Relaxed structures from a DFT study of interstitial Li at the antiphase boundary on (110) in InP (F-43m)

They can include metastable forms and reference structures, such as a clean host or a free molecule. Learned potentials proposed many of the starting structures, and made any amorphous part.

A guest at one site (In96LiP96, charge +1), relaxed in r2SCAN:
193
Lattice="0 11.8138 0 -12.5304 0 0 0 0 33.4291" pbc="T T T"
P -8.355 10.601 0.894
P -12.526 4.757 0.999
P -8.355 4.765 0.998
P -4.183 4.757 0.999
P -12.523 10.679 0.997
P -4.186 10.68 0.998
In -10.434 3.284 1.081
In -6.276 3.284 1.081
In -2.089 3.288 1.068
In -10.469 9.16 1.058
In -6.24 9.16 1.057
In -2.089 9.215 1.059
In -8.354 0.233 2.915
In -4.173 6.277 3.038
In -0.006 6.277 3.038
In -12.524 0.335 3.079
In -4.185 0.335 3.079
In -8.355 6.226 3.079
P -10.411 1.807 3.206
P -6.298 1.807 3.206
P -2.089 1.809 3.168
P -10.43 7.722 3.184
P -6.279 7.722 3.184
P -2.089 7.746 3.159
P -4.102 4.846 5.149
P -0.076 4.846 5.149
P -8.354 10.738 5.146
Li -8.355 1.741 5.202
P -8.355 4.725 5.157
P -4.173 10.683 5.154
P -0.004 10.682 5.154
In -2.089 3.277 5.27
In -10.578 3.402 5.277
In -6.131 3.403 5.276
In -10.441 9.234 5.268
In -6.267 9.235 5.268
In -2.089 9.211 5.27
In -12.526 0.184 7.337
In -4.184 0.184 7.337
P -10.425 1.729 7.329
P -6.284 1.73 7.328
In -8.354 6.084 7.34
P -10.432 7.643 7.345
P -6.276 7.643 7.345
P -2.089 1.723 7.359
In -4.174 6.122 7.368
In -0.004 6.122 7.368
P -2.089 7.656 7.37
In -8.354 0.095 7.466
P -10.432 2.698 9.333
P -6.274 2.698 9.333
P -2.088 2.708 9.346
In -12.524 4.236 9.373
In -8.353 4.245 9.382
In -4.183 4.236 9.373
P -10.457 8.589 9.354
P -6.25 8.588 9.354
P -2.089 8.631 9.36
In -12.526 10.159 9.384
In -4.182 10.159 9.384
In -8.354 10.063 9.481
In -10.447 1.13 11.442
In -6.26 1.129 11.442
In -2.088 1.133 11.444
In -2.088 7.036 11.443
In -10.447 7.018 11.457
In -6.26 7.018 11.457
P -8.354 5.562 11.557
P -4.172 5.559 11.55
P -0.005 5.559 11.55
P -8.353 11.482 11.577
P -4.176 11.478 11.557
P 0 11.478 11.557
P -10.442 2.622 13.53
P -6.264 2.622 13.529
P -2.088 2.619 13.534
P -10.443 8.527 13.532
P -6.264 8.527 13.532
P -2.088 8.527 13.532
In -8.353 4.092 13.639
In -4.174 4.092 13.636
In -0.002 4.093 13.636
In -4.175 10.001 13.636
In -0.001 10.001 13.636
In -8.353 9.996 13.651
In -10.443 1.143 15.631
In -6.263 1.143 15.631
In -2.088 1.141 15.634
In -10.442 7.049 15.634
In -6.264 7.049 15.634
In -2.088 7.05 15.633
P -8.353 5.577 15.706
P -4.176 5.576 15.704
P 0 5.576 15.704
P -8.353 11.485 15.711
P -4.177 11.482 15.706
P 0 11.482 15.706
P -10.442 2.623 17.716
P -6.265 2.623 17.716
P -2.088 2.622 17.717
P -10.442 8.529 17.718
P -6.265 8.529 17.718
P -2.088 8.529 17.718
In -8.353 4.095 17.798
In -4.176 4.096 17.798
In 0 4.096 17.798
In -8.353 10.002 17.802
In -4.177 10.002 17.799
In 0.001 10.002 17.799
In -10.442 1.139 19.794
In -6.264 1.139 19.794
In -2.088 1.139 19.794
In -10.442 7.045 19.794
In -6.265 7.045 19.794
In -2.088 7.046 19.795
P -8.353 5.573 19.89
P -4.176 5.573 19.889
P 0 5.573 19.889
P -8.353 11.481 19.891
P -4.177 11.48 19.89
P 0 11.48 19.89
P -10.442 2.612 21.868
P -6.265 2.612 21.868
P -2.088 2.612 21.868
P -10.442 8.518 21.867
P -6.265 8.518 21.867
P -2.088 8.519 21.868
In -8.353 4.076 21.983
In -4.176 4.077 21.982
In 0 4.076 21.982
In -8.353 9.983 21.982
In -4.177 9.983 21.983
In 0.001 9.983 21.983
In -10.442 1.284 24.045
In -6.265 1.284 24.045
In -2.089 1.283 24.045
In -10.442 7.19 24.044
In -6.265 7.19 24.044
In -2.088 7.191 24.045
P -8.354 5.654 24.068
P -4.177 5.655 24.067
P 0 5.655 24.067
P -8.354 11.563 24.064
P -4.177 11.562 24.067
P 0 11.562 24.067
In -10.443 3.139 26.077
In -6.265 3.139 26.077
In -2.089 3.139 26.074
P -8.354 4.675 26.058
P -4.177 4.676 26.057
P -0.001 4.676 26.057
In -10.443 9.046 26.072
In -6.265 9.046 26.073
In -2.089 9.047 26.075
P -8.354 10.583 26.052
P -4.178 10.582 26.057
P 0 10.582 26.057
In -4.178 0.348 28.136
In 0 0.348 28.136
In -8.354 0.352 28.124
In -8.354 6.257 28.135
In -4.176 6.256 28.135
In -0.002 6.256 28.135
P -10.443 1.814 28.261
P -6.265 1.814 28.261
P -2.089 1.811 28.255
P -10.444 7.72 28.255
P -6.265 7.72 28.255
P -2.089 7.722 28.258
P -8.354 4.76 30.235
P -4.174 4.758 30.232
P -0.005 4.758 30.232
P -8.354 10.663 30.216
P -4.176 10.669 30.238
P -0.002 10.669 30.238
In -10.444 3.291 30.33
In -6.265 3.291 30.33
In -2.089 3.281 30.325
In -10.447 9.194 30.324
In -6.262 9.194 30.324
In -2.089 9.191 30.331
In -8.355 0.35 32.278
In -4.179 0.335 32.323
In 0 0.335 32.323
In -8.355 6.235 32.322
In -4.172 6.229 32.321
In -0.006 6.229 32.322
P -10.444 1.812 32.419
P -6.265 1.812 32.419
P -2.089 1.808 32.414
P -10.449 7.7 32.399
P -6.26 7.7 32.399
P -2.089 7.713 32.417

A guest at one site (In96LiP96, charge +1), relaxed in r2SCAN:
193
Lattice="0 11.8138 0 -12.5304 0 0 0 0 33.4291" pbc="T T T"
In -10.449 3.277 1.035
In -6.26 3.277 1.035
P -8.354 4.744 0.993
P -4.174 4.751 0.979
P -0.004 4.751 0.979
In -2.089 9.183 1.042
P -12.528 10.65 0.977
P -4.18 10.65 0.977
P -8.354 10.657 0.987
In -2.089 3.273 1.05
In -10.438 9.176 1.059
In -6.27 9.176 1.059
In -4.164 0.31 3.046
In -0.014 0.309 3.046
In -4.167 6.244 3.037
In -0.011 6.244 3.037
In -8.354 0.32 3.058
P -10.453 1.782 3.128
P -6.256 1.782 3.128
In -8.354 6.231 3.055
P -2.089 1.798 3.156
P -10.442 7.698 3.167
P -6.267 7.698 3.167
P -2.089 7.723 3.152
P -4.143 4.798 5.137
P -0.035 4.798 5.137
P -12.528 10.668 5.138
P -8.354 10.657 5.133
P -4.18 10.668 5.138
In -10.536 3.3 5.164
In -6.173 3.3 5.164
In -2.089 3.286 5.244
P -8.354 4.727 5.163
In -10.446 9.193 5.254
In -6.263 9.193 5.254
In -2.089 9.2 5.254
Li -8.354 3.105 7.087
In -8.354 0.096 7.341
In -4.159 0.163 7.321
In -0.019 0.163 7.321
P -10.435 1.729 7.343
P -6.273 1.729 7.343
P -2.089 1.729 7.343
In -4.17 6.092 7.34
In -0.007 6.092 7.34
In -8.354 6.111 7.35
P -10.446 7.628 7.355
P -6.262 7.628 7.355
P -2.089 7.637 7.351
P -2.089 2.696 9.341
P -10.447 8.601 9.35
P -6.26 8.601 9.35
P -2.089 8.617 9.341
P -10.429 2.711 9.351
P -6.279 2.711 9.351
In -4.173 4.239 9.369
In -0.004 4.239 9.369
In -8.354 10.118 9.415
In -12.526 10.15 9.381
In -4.181 10.15 9.381
In -8.354 4.326 9.515
In -10.441 1.125 11.448
In -6.266 1.125 11.448
In -2.089 1.129 11.441
In -2.089 7.04 11.438
P -4.171 5.562 11.547
P -0.006 5.562 11.547
In -10.474 7.054 11.461
In -6.234 7.054 11.461
P -8.354 5.63 11.635
P -8.354 11.475 11.561
P -4.177 11.477 11.551
P 0 11.477 11.551
P -10.445 2.623 13.531
P -6.262 2.623 13.531
P -2.089 2.622 13.528
P -10.448 8.54 13.544
P -6.259 8.54 13.544
P -2.089 8.531 13.527
In -4.173 4.097 13.635
In -0.004 4.097 13.635
In -8.354 10.003 13.644
In -4.171 10.011 13.639
In -0.006 10.011 13.639
In -8.354 4.081 13.669
In -10.444 1.145 15.635
In -6.264 1.145 15.635
In -2.089 1.15 15.635
In -10.446 7.052 15.639
In -6.262 7.052 15.639
In -2.089 7.054 15.63
P -8.354 5.582 15.718
P -4.175 5.578 15.704
P -0.002 5.578 15.704
P -8.354 11.488 15.708
P -4.174 11.489 15.707
P -0.003 11.489 15.707
P -10.442 2.625 17.717
P -6.265 2.625 17.717
P -2.089 2.627 17.718
P -10.443 8.532 17.719
P -6.265 8.532 17.719
P -2.089 8.531 17.714
In -8.354 4.097 17.808
In -4.177 4.098 17.799
In 0 4.098 17.799
In -8.354 10.004 17.8
In -4.176 10.005 17.799
In -0.001 10.005 17.799
In -10.443 1.139 19.793
In -6.265 1.139 19.793
In -2.089 1.14 19.794
In -10.443 7.047 19.796
In -6.265 7.047 19.796
In -2.089 7.046 19.792
P -8.354 5.576 19.895
P -4.177 5.575 19.889
P 0 5.575 19.889
P -8.354 11.482 19.889
P -4.177 11.481 19.889
P -0.001 11.481 19.889
P -10.442 2.612 21.865
P -6.265 2.612 21.865
P -2.089 2.612 21.865
P -10.442 8.52 21.867
P -6.265 8.52 21.867
P -2.089 8.519 21.864
In -8.354 4.075 21.985
In -4.177 4.076 21.981
In 0 4.075 21.981
In -8.354 9.983 21.982
In -4.177 9.983 21.982
In -0.001 9.983 21.982
In -10.443 1.281 24.041
In -6.266 1.281 24.041
In -2.089 1.282 24.042
In -10.443 7.188 24.044
In -6.265 7.188 24.044
In -2.089 7.189 24.041
P -8.354 5.654 24.066
P -4.177 5.654 24.063
P -0.001 5.654 24.063
P -8.354 11.56 24.064
P -4.177 11.561 24.063
P 0 11.561 24.063
In -10.442 3.137 26.069
In -6.266 3.137 26.069
In -2.089 3.137 26.071
P -8.354 4.672 26.055
P -4.177 4.672 26.052
P -0.001 4.672 26.052
In -10.443 9.043 26.072
In -6.266 9.043 26.072
In -2.089 9.044 26.069
P -8.354 10.578 26.053
P -4.177 10.579 26.052
P -0.001 10.579 26.052
In -8.354 0.343 28.132
In -4.178 0.344 28.131
In -0.001 0.344 28.131
In -8.354 6.251 28.135
In -4.177 6.251 28.13
In -0.001 6.251 28.13
P -10.442 1.807 28.248
P -6.266 1.807 28.248
P -2.089 7.714 28.248
P -2.089 1.807 28.251
P -10.443 7.714 28.252
P -6.266 7.714 28.252
P -8.354 4.754 30.233
P -4.177 4.752 30.225
P -0.001 4.752 30.225
P -8.354 10.659 30.228
P -4.178 10.659 30.226
P 0 10.659 30.226
In -10.442 3.281 30.315
In -6.266 3.281 30.315
In -2.089 3.279 30.32
In -10.442 9.186 30.323
In -6.266 9.186 30.323
In -2.089 9.188 30.317
In -8.354 0.321 32.316
In -4.178 0.321 32.314
In 0 0.321 32.314
In -8.354 6.23 32.322
In -4.177 6.23 32.311
In -0.001 6.23 32.311
P -10.442 1.794 32.392
P -6.266 1.794 32.392
P -2.089 1.793 32.4
P -10.442 7.702 32.404
P -6.266 7.702 32.404
P -2.089 7.702 32.394

A guest at one site (In96LiP96, charge +1), relaxed in r2SCAN:
193
Lattice="0 11.8138 0 -12.5304 0 0 0 0 33.4291" pbc="T T T"
P -12.525 4.76 1.004
P -8.345 4.768 1.009
P -4.174 4.768 1.009
P -12.525 10.671 1.007
P -8.348 10.668 1.008
P -4.171 10.669 1.008
In -10.43 3.295 1.104
In -6.26 3.291 1.098
In -2.089 3.295 1.104
In -10.437 9.196 1.092
In -6.26 9.197 1.095
In -2.082 9.196 1.092
In -12.524 0.34 3.09
In -8.348 0.339 3.09
In -4.171 0.339 3.09
In -12.524 6.249 3.088
In -8.347 6.249 3.092
In -4.172 6.249 3.092
P -10.436 1.812 3.185
P -6.259 1.811 3.182
P -2.082 1.813 3.184
P -10.436 7.72 3.18
P -6.259 7.721 3.183
P -2.082 7.72 3.18
P -12.524 4.773 5.156
P -8.347 4.773 5.159
P -4.171 4.773 5.159
P -12.524 10.68 5.158
P -8.348 10.68 5.159
P -4.17 10.68 5.159
In -10.435 3.31 5.282
In -6.259 3.309 5.28
In -2.082 3.31 5.282
In -10.436 9.216 5.28
In -6.259 9.217 5.281
In -2.082 9.216 5.28
In -12.524 0.193 7.341
In -8.347 0.193 7.341
In -4.17 0.193 7.341
In -12.524 6.099 7.339
In -8.347 6.1 7.341
In -4.171 6.1 7.341
P -10.436 1.729 7.358
P -6.259 1.728 7.357
P -2.082 1.729 7.358
P -10.436 7.635 7.357
P -6.259 7.636 7.358
P -2.082 7.635 7.357
P -10.436 2.709 9.348
P -6.259 2.708 9.347
P -2.082 2.709 9.348
P -10.436 8.615 9.347
P -6.259 8.616 9.347
P -2.082 8.615 9.347
In -12.524 4.244 9.369
In -8.347 4.243 9.37
In -4.171 4.243 9.37
In -12.524 10.15 9.37
In -8.347 10.15 9.37
In -4.17 10.15 9.37
In -10.436 1.129 11.431
In -6.259 1.129 11.431
In -2.082 1.129 11.431
In -10.435 7.036 11.431
In -6.259 7.036 11.431
In -2.082 7.036 11.431
P -12.524 5.573 11.546
P -8.347 5.573 11.546
P -4.17 5.573 11.546
P -12.524 11.479 11.546
P -8.347 11.479 11.546
P -4.17 11.479 11.546
P -10.436 2.627 13.523
P -6.259 2.626 13.523
P -2.082 2.627 13.523
P -10.436 8.533 13.523
P -6.259 8.534 13.523
P -2.082 8.533 13.524
In -12.524 4.099 13.619
In -8.347 4.098 13.619
In -4.171 4.098 13.619
In -12.524 10.005 13.619
In -8.347 10.005 13.619
In -4.17 10.005 13.619
In -10.436 1.148 15.613
In -6.259 1.148 15.614
In -2.082 1.148 15.613
In -10.436 7.055 15.614
In -6.259 7.055 15.614
In -2.082 7.055 15.614
P -12.524 5.582 15.696
P -8.347 5.582 15.695
P -4.171 5.582 15.695
P -12.524 11.489 15.695
P -8.348 11.489 15.695
P -4.171 11.489 15.695
P -10.436 2.629 17.706
P -6.26 2.627 17.707
P -2.083 2.629 17.706
P -10.437 8.535 17.707
P -6.259 8.535 17.706
P -2.082 8.535 17.708
In -12.525 4.102 17.78
In -8.347 4.102 17.778
In -4.172 4.102 17.779
In -12.525 10.008 17.778
In -8.348 10.008 17.778
In -4.171 10.008 17.778
In -10.435 1.143 19.771
In -6.26 1.142 19.774
In -2.084 1.143 19.771
In -10.436 7.052 19.776
In -6.26 7.052 19.774
In -2.083 7.052 19.776
P -12.525 5.58 19.882
P -8.348 5.581 19.878
P -4.172 5.581 19.878
P -12.525 11.487 19.878
P -8.349 11.485 19.879
P -4.171 11.485 19.879
P -10.433 2.618 21.852
P -6.26 2.616 21.854
P -2.087 2.618 21.852
P -10.439 8.522 21.86
P -6.261 8.525 21.855
P -2.082 8.522 21.86
In -12.525 4.073 21.957
In -8.344 4.085 21.962
In -4.177 4.085 21.962
In -12.526 9.988 21.959
In -8.349 9.987 21.962
In -4.172 9.987 21.962
In -10.434 1.274 24.008
In -6.261 1.294 24.027
In -2.087 1.274 24.008
In -10.431 7.192 24.031
In -6.26 7.209 24.031
In -2.089 7.192 24.031
P -12.525 5.65 24.061
P -8.342 5.663 24.057
P -4.178 5.662 24.056
P -12.526 11.565 24.059
P -8.344 11.566 24.057
P -4.177 11.566 24.057
In -10.387 3.14 26.024
In -2.135 3.141 26.024
P -12.526 10.566 26.038
In -6.261 3.145 26.061
P -12.526 4.694 26.066
P -8.335 4.701 26.055
P -4.187 4.701 26.056
In -10.423 9.045 26.061
In -2.097 9.045 26.061
In -6.26 9.056 26.072
P -8.35 10.599 26.053
P -4.17 10.599 26.053
In -12.525 0.257 28.144
In -8.329 0.345 28.142
In -4.191 0.346 28.142
In -12.526 6.343 28.144
In -8.342 6.267 28.145
In -4.179 6.268 28.145
Li -12.525 3.25 28.23
P -10.453 1.826 28.265
P -6.26 1.84 28.258
P -2.067 1.826 28.264
P -6.261 7.74 28.261
P -10.419 7.751 28.262
P -2.102 7.751 28.262
P -12.525 4.765 30.232
P -8.333 4.783 30.245
P -4.187 4.783 30.245
P -8.35 10.688 30.245
P -4.171 10.688 30.245
In -6.26 9.208 30.341
P -12.526 10.66 30.267
In -10.384 3.292 30.397
In -6.26 3.289 30.354
In -2.137 3.292 30.397
In -10.426 9.201 30.353
In -2.094 9.202 30.353
In -12.525 0.337 32.357
In -8.339 0.333 32.358
In -4.181 0.333 32.358
P -10.433 1.804 32.442
P -6.26 1.816 32.427
P -2.087 1.804 32.442
In -8.339 6.247 32.358
In -4.181 6.247 32.358
In -12.525 6.256 32.37
P -10.432 7.716 32.419
P -6.26 7.732 32.418
P -2.088 7.716 32.419

A guest at one site (In96LiP96, charge +1), relaxed in r2SCAN:
193
Lattice="0 11.8138 0 -12.5304 0 0 0 0 33.4291" pbc="T T T"
P -8.355 4.762 0.989
P -4.178 4.762 0.989
P -0.001 4.762 0.989
P -8.355 10.669 0.99
P -4.178 10.669 0.989
P -0.001 10.669 0.989
In -10.443 3.289 1.061
In -6.267 3.289 1.061
In -2.089 3.289 1.062
In -10.443 9.196 1.063
In -6.266 9.196 1.063
In -2.089 9.196 1.062
In -8.355 0.338 3.06
In -4.177 0.339 3.058
In -0.002 0.339 3.058
In -8.355 6.246 3.058
In -4.178 6.246 3.057
In -0.001 6.246 3.057
P -10.443 1.809 3.159
P -6.266 1.809 3.159
P -2.09 1.811 3.161
P -10.443 7.717 3.161
P -6.267 7.717 3.161
P -2.089 7.717 3.16
P -8.355 4.773 5.138
P -4.178 4.774 5.138
P -0.001 4.774 5.138
P -8.355 10.677 5.141
P -4.177 10.678 5.136
P -0.002 10.678 5.136
In -10.444 3.31 5.239
In -6.265 3.31 5.239
In -2.09 3.31 5.245
In -10.445 9.214 5.246
In -6.265 9.214 5.246
In -2.09 9.213 5.244
In -8.355 0.207 7.302
In -4.173 0.191 7.307
In -0.006 0.191 7.307
P -10.448 1.729 7.331
P -6.261 1.729 7.331
P -2.089 1.73 7.336
In -8.355 6.106 7.306
In -4.178 6.105 7.308
In 0 6.105 7.308
P -10.442 7.642 7.344
P -6.268 7.642 7.344
P -2.089 7.636 7.338
P -10.446 2.717 9.315
P -6.262 2.717 9.315
P -2.089 2.704 9.329
In -8.354 4.248 9.334
In -4.168 4.251 9.337
In -0.01 4.251 9.337
P -10.447 8.617 9.338
P -6.261 8.617 9.338
P -2.089 8.602 9.335
In -8.354 10.15 9.322
In -4.168 10.149 9.337
In -0.01 10.149 9.337
In -10.494 1.128 11.359
In -6.214 1.128 11.359
In -2.089 1.133 11.408
In -10.452 7.033 11.409
In -6.257 7.033 11.409
In -2.089 7.028 11.421
P -12.529 5.555 11.534
P -8.354 5.578 11.516
P -4.179 5.555 11.534
P -8.354 11.481 11.544
P -4.162 11.46 11.534
P -0.016 11.46 11.534
P -10.429 2.61 13.52
P -6.279 2.61 13.52
P -2.089 2.608 13.52
P -10.461 8.51 13.518
P -6.247 8.51 13.518
P -2.089 8.521 13.519
Li -8.354 1.144 13.569
In -4.161 4.107 13.62
In -0.017 4.107 13.62
In -8.354 4.179 13.619
In -8.354 9.925 13.612
In -4.171 10.002 13.618
In -0.006 10.002 13.618
In -2.089 1.155 15.633
In -10.452 7.056 15.632
In -6.256 7.056 15.632
In -2.089 7.051 15.621
In -10.504 1.151 15.685
In -6.204 1.151 15.685
P -8.354 5.594 15.718
P -4.178 5.569 15.702
P 0.001 5.569 15.702
P -8.354 11.499 15.672
P -4.157 11.467 15.704
P -0.021 11.467 15.704
P -10.447 2.637 17.738
P -6.261 2.637 17.738
P -2.089 2.624 17.72
P -10.445 8.54 17.71
P -6.263 8.54 17.71
P -2.089 8.52 17.714
In -8.354 4.105 17.805
In -4.167 4.108 17.809
In -0.01 4.108 17.809
In -8.354 10.004 17.804
In -4.168 10.002 17.812
In -0.01 10.002 17.812
In -10.447 1.142 19.813
In -6.261 1.142 19.813
In -2.089 1.146 19.805
In -10.44 7.057 19.799
In -6.268 7.057 19.799
In -2.089 7.052 19.805
P -12.529 5.584 19.894
P -8.354 5.581 19.891
P -4.179 5.584 19.894
P -8.354 11.488 19.883
P -4.174 11.483 19.895
P -0.003 11.483 19.895
P -10.442 2.62 21.874
P -6.266 2.62 21.874
P -2.089 2.622 21.87
P -10.442 8.527 21.869
P -6.266 8.527 21.869
P -2.089 8.526 21.872
In -8.354 4.085 21.993
In -4.178 4.085 21.993
In 0 4.085 21.993
In -8.354 9.99 21.989
In -4.176 9.989 21.997
In -0.001 9.989 21.997
In -10.443 1.294 24.058
In -6.265 1.294 24.058
In -2.089 1.295 24.055
P -8.354 5.665 24.069
P -4.178 5.665 24.069
P 0 5.665 24.069
In -10.442 7.201 24.054
In -6.266 7.201 24.054
In -2.089 7.2 24.056
P -8.354 11.572 24.066
P -4.177 11.572 24.07
P -0.001 11.572 24.07
In -10.443 3.15 26.085
In -6.266 3.15 26.085
In -2.089 3.15 26.084
P -8.354 4.685 26.058
P -4.178 4.685 26.059
P -0.001 4.685 26.059
In -10.443 9.057 26.083
In -6.266 9.057 26.083
In -2.089 9.056 26.084
P -8.354 10.591 26.056
P -4.177 10.591 26.059
P -0.001 10.591 26.059
In -8.354 0.355 28.144
In -4.177 0.356 28.145
In -0.001 0.356 28.145
In -8.354 6.263 28.145
In -4.178 6.263 28.145
In -0.001 6.263 28.145
P -10.443 1.819 28.258
P -6.266 1.819 28.259
P -2.089 1.82 28.258
P -10.443 7.727 28.257
P -6.266 7.727 28.257
P -2.089 7.726 28.258
P -8.355 4.765 30.235
P -4.178 4.765 30.235
P -0.001 4.765 30.235
P -8.355 10.671 30.234
P -4.178 10.671 30.235
P -0.001 10.671 30.235
In -10.443 3.293 30.332
In -6.266 3.293 30.332
In -2.089 3.293 30.332
In -10.443 9.2 30.332
In -6.266 9.2 30.332
In -2.089 9.2 30.333
In -8.355 0.335 32.328
In -4.178 0.336 32.327
In -0.001 0.336 32.327
In -8.355 6.243 32.327
In -4.178 6.243 32.327
In -0.001 6.243 32.327
P -10.443 1.808 32.406
P -6.266 1.808 32.406
P -2.089 1.809 32.407
P -10.443 7.716 32.407
P -6.266 7.716 32.407
P -2.089 7.715 32.407

A guest at one site (In96LiP96, charge +1), relaxed in r2SCAN:
193
Lattice="0 11.8138 0 -12.5304 0 0 0 0 33.4291" pbc="T T T"
P -8.355 4.763 1.008
P -4.177 4.763 1.008
P -0.001 4.763 1.009
P -8.354 10.67 1.009
P -4.178 10.67 1.009
P -0.001 10.67 1.008
In -10.443 3.29 1.09
In -6.266 3.29 1.09
In -2.089 3.29 1.091
In -10.443 9.198 1.089
In -6.266 9.197 1.09
In -2.089 9.198 1.09
In -8.354 0.34 3.085
In -4.178 0.34 3.085
In -0.001 0.34 3.085
In -8.354 6.247 3.085
In -4.177 6.247 3.085
In -0.001 6.247 3.085
P -10.443 1.812 3.181
P -6.266 1.812 3.181
P -2.089 1.812 3.181
P -10.443 7.719 3.18
P -6.266 7.719 3.181
P -2.089 7.719 3.18
P -8.355 4.773 5.158
P -4.177 4.773 5.158
P -0.001 4.774 5.158
P -8.354 10.68 5.157
P -4.178 10.68 5.157
P -0.001 10.68 5.158
In -10.443 3.31 5.273
In -6.266 3.31 5.273
In -2.089 3.31 5.273
In -10.443 9.216 5.273
In -6.266 9.216 5.273
In -2.089 9.216 5.273
In -8.354 0.195 7.334
In -4.178 0.195 7.334
In -0.001 0.195 7.335
In -8.354 6.102 7.334
In -4.177 6.102 7.334
In -0.001 6.103 7.334
P -10.443 1.73 7.356
P -6.266 1.73 7.357
P -2.089 1.73 7.356
P -10.443 7.638 7.357
P -6.266 7.637 7.357
P -2.089 7.638 7.357
P -10.442 2.71 9.346
P -6.265 2.71 9.347
P -2.089 2.71 9.346
P -10.442 8.617 9.347
P -6.265 8.617 9.346
P -2.089 8.618 9.347
In -8.354 4.246 9.363
In -4.177 4.246 9.363
In 0 4.246 9.362
In -8.353 10.153 9.362
In -4.177 10.153 9.362
In 0 10.153 9.365
In -10.442 1.129 11.421
In -6.265 1.13 11.424
In -2.089 1.129 11.421
In -10.442 7.036 11.424
In -6.265 7.035 11.423
In -2.088 7.036 11.424
P -8.354 5.572 11.545
P -4.176 5.572 11.545
P 0 5.572 11.545
P -8.353 11.479 11.545
P -4.177 11.479 11.545
P 0 11.48 11.548
P -10.442 2.626 13.519
P -6.265 2.627 13.522
P -2.089 2.626 13.519
P -10.442 8.532 13.524
P -6.265 8.531 13.521
P -2.088 8.532 13.524
In -8.354 4.1 13.614
In -4.177 4.1 13.614
In 0 4.098 13.614
In -8.353 10.003 13.612
In -4.178 10.003 13.612
In 0 10.003 13.615
In -10.436 1.143 15.599
In -6.265 1.147 15.606
In -2.095 1.143 15.599
In -10.443 7.056 15.612
In -6.265 7.055 15.609
In -2.088 7.056 15.612
P -8.354 5.583 15.696
P -4.176 5.584 15.696
P 0 5.581 15.697
P -8.351 11.484 15.695
P -4.18 11.484 15.695
P 0 11.492 15.699
P -10.438 2.633 17.691
P -6.265 2.621 17.706
P -2.093 2.633 17.691
P -10.437 8.536 17.714
P -6.265 8.52 17.715
P -2.094 8.536 17.714
In -8.345 4.105 17.775
In -4.186 4.105 17.775
In 0 4.1 17.776
In -8.344 10.004 17.775
In -4.187 10.004 17.775
In 0 9.995 17.763
In -10.389 1.145 19.735
In -2.142 1.145 19.735
In -6.265 1.149 19.78
In -10.431 7.049 19.779
In -6.265 7.043 19.792
In -2.1 7.05 19.779
P -8.355 5.563 19.888
P -4.176 5.563 19.888
P 0 5.591 19.866
P -8.338 11.468 19.888
P -4.193 11.468 19.888
P 0 11.487 19.901
Li -0.001 1.187 21.903
P -10.459 2.612 21.868
P -6.265 2.598 21.875
P -2.072 2.612 21.868
P -10.424 8.5 21.87
P -6.265 8.511 21.872
P -2.107 8.5 21.87
In -8.335 4.092 21.992
In -4.196 4.092 21.992
In 0 4.181 21.989
In 0 9.908 21.988
In -8.347 9.983 21.988
In -4.184 9.983 21.989
In -10.391 1.297 24.108
In -6.266 1.292 24.072
In -2.14 1.297 24.108
P -8.356 5.653 24.081
P -4.175 5.653 24.081
P 0 5.685 24.095
In -10.429 7.207 24.072
In -6.266 7.196 24.061
In -2.102 7.207 24.072
P -8.339 11.551 24.077
P -4.192 11.551 24.077
P 0 11.557 24.066
In -6.266 3.143 26.105
In -10.44 3.163 26.125
In -2.092 3.163 26.125
P -8.349 4.685 26.076
P -4.182 4.685 26.076
P -0.001 4.686 26.074
In -6.266 9.043 26.102
In -10.437 9.06 26.102
In -2.095 9.06 26.102
P -8.348 10.589 26.077
P -4.184 10.589 26.077
P -0.001 10.602 26.071
In -8.35 0.353 28.171
In -4.182 0.353 28.171
In -0.001 0.365 28.176
In -8.355 6.264 28.171
In -4.177 6.264 28.171
In -0.001 6.264 28.174
P -10.439 1.82 28.282
P -6.266 1.822 28.279
P -2.093 1.82 28.282
P -10.445 7.73 28.273
P -6.266 7.726 28.278
P -2.087 7.73 28.273
P -8.355 4.767 30.254
P -4.177 4.767 30.254
P -0.001 4.765 30.255
P -8.354 10.671 30.254
P -4.178 10.671 30.254
P -0.001 10.671 30.251
In -10.442 3.295 30.362
In -6.266 3.296 30.359
In -2.09 3.295 30.362
In -10.442 9.2 30.357
In -6.266 9.2 30.358
In -2.089 9.2 30.357
In -8.354 0.336 32.354
In -4.178 0.336 32.354
In -0.001 0.336 32.353
P -10.443 1.809 32.427
P -6.266 1.811 32.426
P -2.089 1.809 32.427
In -8.354 6.244 32.355
In -4.177 6.244 32.355
In -0.001 6.244 32.355
P -10.443 7.717 32.425
P -6.266 7.717 32.427
P -2.089 7.717 32.426
